Relaxed crystal structures

V9GaSn2 (P-3c1), relaxed in r2SCAN:
{"group": "P-3c1", "cell": {"a": 7.035, "c": 8.53}, "sites": [["Ga", "2b", 0, 0, 0], ["Sn", "4d", "1/3", "2/3", 0.1705], ["V", "6f", 0.7558, 0, 0.25], ["V", "12g", 0.399, 0.3249, 0.5799]]}

V9InSn2 (P-3c1), relaxed in r2SCAN:
{"group": "P-3c1", "cell": {"a": 7.141, "c": 8.664}, "sites": [["In", "2b", 0, 0, 0], ["Sn", "4d", "1/3", "2/3", 0.1666], ["V", "6f", 0.7438, 0, 0.25], ["V", "12g", 0.4107, 0.3341, 0.5838]]}

V9InSn2 (P-3c1), relaxed in PBEsol:
{"group": "P-3c1", "cell": {"a": 6.932, "c": 8.502}, "sites": [["In", "2b", 0, 0, 0], ["Sn", "4d", "1/3", "2/3", 0.1584], ["V", "6f", 0.7441, 0, 0.25], ["V", "12g", 0.419, 0.3318, 0.5922]]}

TiVSb (P-3m1), relaxed in r2SCAN:
{"group": "P-3m1", "cell": {"a": 4.677, "c": 11.151}, "sites": [["Ti", "1a", 0, 0, 0], ["Ti", "1b", 0, 0, 0.5], ["Ti", "2c", 0, 0, 0.2482], ["V", "2d", "1/3", "2/3", 0.1427], ["V", "2d", "1/3", "2/3", 0.6446], ["Sb", "2d", "1/3", "2/3", 0.3919], ["Sb", "2d", "1/3", "2/3", 0.8919]]}

TiVSb (Pnma), relaxed in r2SCAN:
{"group": "Pnma", "cell": {"a": 6.951, "b": 3.657, "c": 8.457}, "sites": [["Ti", "4c", 0.0601, 0.25, 0.181], ["V", "4c", 0.1206, 0.25, 0.5665], ["Sb", "4c", 0.234, 0.25, 0.8708]]}

V9In2Bi (P-3c1), relaxed in r2SCAN:
{"group": "P-3c1", "cell": {"a": 7.2, "c": 8.718}, "sites": [["Bi", "2b", 0, 0, 0], ["In", "4d", "1/3", "2/3", 0.1647], ["V", "6f", 0.7361, 0, 0.25], ["V", "12g", 0.416, 0.337, 0.5844]]}

V9TlSn2 (P-3c1), relaxed in r2SCAN:
{"group": "P-3c1", "cell": {"a": 7.157, "c": 8.68}, "sites": [["Tl", "2b", 0, 0, 0], ["Sn", "4d", "1/3", "2/3", 0.1658], ["V", "6f", 0.7419, 0, 0.25], ["V", "12g", 0.4131, 0.3358, 0.5845]]}

V9InSn2 (P42/mmc), relaxed in r2SCAN:
{"group": "P4_2/mmc", "cell": {"a": 5.033, "c": 15.102}, "sites": [["In", "2c", 0, 0.5, 0], ["Sn", "4i", 0, 0.5, 0.3333], ["V", "4k", 0.2495, 0.5, 0.5], ["V", "8p", 0.5, 0.2502, 0.3334], ["V", "2e", 0, 0, 0.25], ["V", "4g", 0, 0, 0.0834]]}

V9InSn2 (P4/mmm), relaxed in r2SCAN:
{"group": "P4/mmm", "cell": {"a": 3.238, "c": 17.892}, "sites": [["In", "1a", 0, 0, 0], ["V", "2h", 0.5, 0.5, 0.0972], ["V", "2g", 0, 0, 0.1643], ["Sn", "2h", 0.5, 0.5, 0.2559], ["V", "2g", 0, 0, 0.35], ["V", "2h", 0.5, 0.5, 0.4221], ["V", "1b", 0, 0, 0.5]]}

V9InSn2 (Cmcm), relaxed in r2SCAN:
{"group": "Cmcm", "cell": {"a": 5.961, "b": 9.364, "c": 13.341}, "sites": [["V", "4c", 0, 0.126, 0.25], ["V", "8f", 0, 0.1281, 0.5833], ["V", "8g", 0.2327, 0.908, 0.25], ["V", "16h", 0.2356, 0.0884, 0.0833], ["In", "4c", 0, 0.6567, 0.25], ["Sn", "8f", 0, 0.3399, 0.0841]]}

V9InSn2 (Cmcm), relaxed in PBEsol:
{"group": "Cmcm", "cell": {"a": 5.952, "b": 9.16, "c": 13.113}, "sites": [["V", "4c", 0, 0.1272, 0.25], ["V", "8f", 0, 0.1285, 0.5829], ["V", "8g", 0.2268, 0.9038, 0.25], ["V", "16h", 0.2319, 0.0942, 0.0829], ["In", "4c", 0, 0.6508, 0.25], ["Sn", "8f", 0, 0.3461, 0.0847]]}
